Relaxed surfaces of Ba3Nb2O7 (I4/mmm)

Miller indices refer to the conventional cell with roughly a = 4.2 Å, c = 21.8 Å. A slab's termination, or an adsorbate's site, needn't be the most stable one. Unless it was free, the lattice is the bulk crystal's, which may come from another functional.

A (001) slab with BaO beyond the crystal's formula (Ba4Nb2O8), relaxed in r2SCAN:
14
Lattice="4.0929 0 0 0 4.0929 0 0 0 26.6284" pbc="T T F"
Ba 0 0 7.96
O 2.046 2.046 7.981
O 2.046 0 9.956
O 0 2.046 9.956
Nb 2.046 2.046 9.953
Ba 0 0 11.924
O 2.046 2.046 12.017
O 0 0 14.612
Ba 2.046 2.046 14.704
Nb 0 0 16.675
O 2.046 0 16.672
O 0 2.046 16.672
O 0 0 18.648
Ba 2.046 2.046 18.668

A (001) slab with Ba2O2 beyond the crystal's formula (Ba5Nb2O9), relaxed in r2SCAN:
16
Lattice="4.0929 0 0 0 4.0929 0 0 0 29.4148" pbc="T T F"
Ba 0 0 7.972
O 2.046 2.046 8.141
O 0 0 10.575
Ba 2.046 2.046 10.685
Nb 0 0 12.653
O 2.046 0 12.664
O 0 2.046 12.664
O 0 0 14.707
Ba 2.046 2.046 14.707
Nb 0 0 16.762
O 2.046 0 16.751
O 0 2.046 16.751
Ba 2.046 2.046 18.73
O 0 0 18.839
O 2.046 2.046 21.274
Ba 0 0 21.443

A (001) slab with C added as an adsorbate (Ba6CNb4O14), relaxed in RPBE with the first 14 atoms held:
25
Lattice="4.1504 4.1504 0 -4.1504 4.1504 0 0 0 24.1607" pbc="T T F"
O 0 0 6.71
O 0 4.15 6.71
Ba -2.075 2.075 6.757
Ba 2.075 2.075 6.757
Nb 0 0 8.721
O 0 2.075 8.73
O -2.075 4.15 8.73
Nb 0 4.15 8.721
O 2.075 4.15 8.73
O 0 6.226 8.73
O 0 0 10.83
Ba -2.075 2.075 10.83
Ba 2.075 2.075 10.83
O 0 4.15 10.83
Nb 0 0 12.904
O 0 2.104 12.916
O -2.046 4.15 12.915
O 2.046 4.15 12.915
O 0 6.197 12.913
Nb 0 4.15 12.991
O 0 0 14.882
O 0 4.156 14.953
Ba -2.074 6.224 15.162
Ba 2.074 6.224 15.162
C 0 0.003 16.211

A (001) slab with H added as an adsorbate (Ba6HNb4O14), relaxed in RPBE with the first 14 atoms held:
25
Lattice="4.1504 4.1504 0 -4.1504 4.1504 0 0 0 24.1607" pbc="T T F"
O 0 0 6.71
O 0 4.15 6.71
Ba -2.075 2.075 6.757
Ba 2.075 2.075 6.757
Nb 0 0 8.721
O 0 2.075 8.73
O -2.075 4.15 8.73
Nb 0 4.15 8.721
O 2.075 4.15 8.73
O 0 6.226 8.73
O 0 0 10.83
Ba -2.075 2.075 10.83
Ba 2.075 2.075 10.83
O 0 4.15 10.83
O -2.075 4.15 12.759
O 0 2.075 12.908
O 0 6.226 12.908
Nb -4.109 4.15 12.963
Nb -0.041 4.15 12.963
O 2.075 4.15 13.014
O -3.942 4.15 14.868
O -0.208 4.15 14.868
Ba 2.075 2.196 15.149
Ba 2.075 6.104 15.149
H 2.075 4.15 16.811

A (001) slab with H added as an adsorbate (Ba6HNb4O14), relaxed in RPBE with the first 14 atoms held:
25
Lattice="4.1504 4.1504 0 -4.1504 4.1504 0 0 0 24.1607" pbc="T T F"
O 0 0 6.71
O 0 4.15 6.71
Ba -2.075 2.075 6.757
Ba 2.075 2.075 6.757
Nb 0 0 8.721
O 0 2.075 8.73
O -2.075 4.15 8.73
Nb 0 4.15 8.721
O 2.075 4.15 8.73
O 0 6.226 8.73
O 0 0 10.83
Ba -2.075 2.075 10.83
Ba 2.075 2.075 10.83
O 0 4.15 10.83
O 2.069 4.172 12.831
O 0.021 6.22 12.831
O 0 2.078 12.966
Nb 4.145 4.145 12.959
O -2.072 4.15 12.966
Nb 0.031 4.182 12.959
O 4.003 4.003 14.842
O 0.062 4.213 14.899
Ba 2.082 2.082 15.137
Ba -1.962 2.189 15.198
H 1.074 1.074 17.114

A (001) slab with OH added as an adsorbate (Ba6HNb4O15), relaxed in RPBE with the first 14 atoms held:
26
Lattice="4.1504 4.1504 0 -4.1504 4.1504 0 0 0 24.1607" pbc="T T F"
O 0 0 6.71
O 0 4.15 6.71
Ba -2.075 2.075 6.757
Ba 2.075 2.075 6.757
Nb 0 0 8.721
O 0 2.075 8.73
O -2.075 4.15 8.73
Nb 0 4.15 8.721
O 2.075 4.15 8.73
O 0 6.226 8.73
O 0 0 10.83
Ba -2.075 2.075 10.83
Ba 2.075 2.075 10.83
O 0 4.15 10.83
O 2.076 4.151 12.751
O 0 2.075 12.908
O -0.001 6.226 12.908
O -2.076 4.15 13.022
Nb 0.045 4.151 12.962
Nb 4.107 4.151 12.965
O 0.221 4.15 14.864
O 3.922 4.15 14.871
Ba -2.064 2.211 15.152
Ba -2.064 6.092 15.152
O -1.991 4.152 16.915
H -2.551 4.152 17.707

A (001) slab with OH added as an adsorbate (Ba6HNb4O15), relaxed in RPBE with the first 14 atoms held:
26
Lattice="4.1504 4.1504 0 -4.1504 4.1504 0 0 0 24.1607" pbc="T T F"
O 0 0 6.71
O 0 4.15 6.71
Ba -2.075 2.075 6.757
Ba 2.075 2.075 6.757
Nb 0 0 8.721
O 0 2.075 8.73
O -2.075 4.15 8.73
Nb 0 4.15 8.721
O 2.075 4.15 8.73
O 0 6.226 8.73
O 0 0 10.83
Ba -2.075 2.075 10.83
Ba 2.075 2.075 10.83
O 0 4.15 10.83
O -0.016 2.076 12.934
O -2.074 4.134 12.934
O 2.073 4.175 12.855
O 0.024 6.223 12.855
Nb 4.143 4.143 12.96
Nb 0.017 4.168 12.962
O 4.07 4.07 14.864
O 0.047 4.198 14.886
Ba -2.026 2.125 15.031
Ba 2.063 2.063 15.28
O 1.439 1.439 17.422
H 1.319 1.319 18.373

A (001) slab with N added as an adsorbate (Ba6NNb4O14), relaxed in RPBE with the first 14 atoms held:
25
Lattice="4.1504 4.1504 0 -4.1504 4.1504 0 0 0 24.1607" pbc="T T F"
O 0 0 6.71
O 0 4.15 6.71
Ba -2.075 2.075 6.757
Ba 2.075 2.075 6.757
Nb 0 0 8.721
O 0 2.075 8.73
O -2.075 4.15 8.73
Nb 0 4.15 8.721
O 2.075 4.15 8.73
O 0 6.226 8.73
O 0 0 10.83
Ba -2.075 2.075 10.83
Ba 2.075 2.075 10.83
O 0 4.15 10.83
O 0.008 2.09 12.88
Nb -4.12 4.15 12.889
O -2.062 4.15 12.856
O 2.064 4.15 12.923
O 0.008 6.211 12.88
Nb -0.003 4.15 12.962
O 4.138 4.15 14.835
O -0.053 4.15 14.919
Ba 2.14 2.157 15.159
Ba 2.14 6.144 15.159
N 3.707 4.15 16.209

A (001) slab with N added as an adsorbate (Ba6NNb4O14), relaxed in RPBE with the first 14 atoms held:
25
Lattice="4.1504 4.1504 0 -4.1504 4.1504 0 0 0 24.1607" pbc="T T F"
O 0 0 6.71
O 0 4.15 6.71
Ba -2.075 2.075 6.757
Ba 2.075 2.075 6.757
Nb 0 0 8.721
O 0 2.075 8.73
O -2.075 4.15 8.73
Nb 0 4.15 8.721
O 2.075 4.15 8.73
O 0 6.226 8.73
O 0 0 10.83
Ba -2.075 2.075 10.83
Ba 2.075 2.075 10.83
O 0 4.15 10.83
O -0.005 2.091 12.904
O -2.059 4.146 12.904
O 2.06 4.148 12.869
Nb 4.136 4.136 12.887
O -0.003 6.21 12.869
Nb 0.002 4.153 12.96
O 0.002 0.002 14.821
O 0.026 4.176 14.926
Ba 2.015 2.015 15.159
Ba -2.054 2.097 15.18
N 0.201 0.201 16.223

A (001) slab with N added as an adsorbate (Ba6NNb4O14), relaxed in RPBE with the first 14 atoms held:
25
Lattice="4.1504 4.1504 0 -4.1504 4.1504 0 0 0 24.1607" pbc="T T F"
O 0 0 6.71
O 0 4.15 6.71
Ba -2.075 2.075 6.757
Ba 2.075 2.075 6.757
Nb 0 0 8.721
O 0 2.075 8.73
O -2.075 4.15 8.73
Nb 0 4.15 8.721
O 2.075 4.15 8.73
O 0 6.226 8.73
O 0 0 10.83
Ba -2.075 2.075 10.83
Ba 2.075 2.075 10.83
O 0 4.15 10.83
Nb 0 0 12.886
O 0 2.092 12.888
O -2.058 4.15 12.888
O 2.058 4.15 12.888
O 0 6.209 12.888
Nb 0 4.15 12.959
O 0 0 14.811
O 0 4.15 14.932
Ba -2.075 2.075 15.178
Ba 2.075 2.075 15.178
N 0 0 16.234
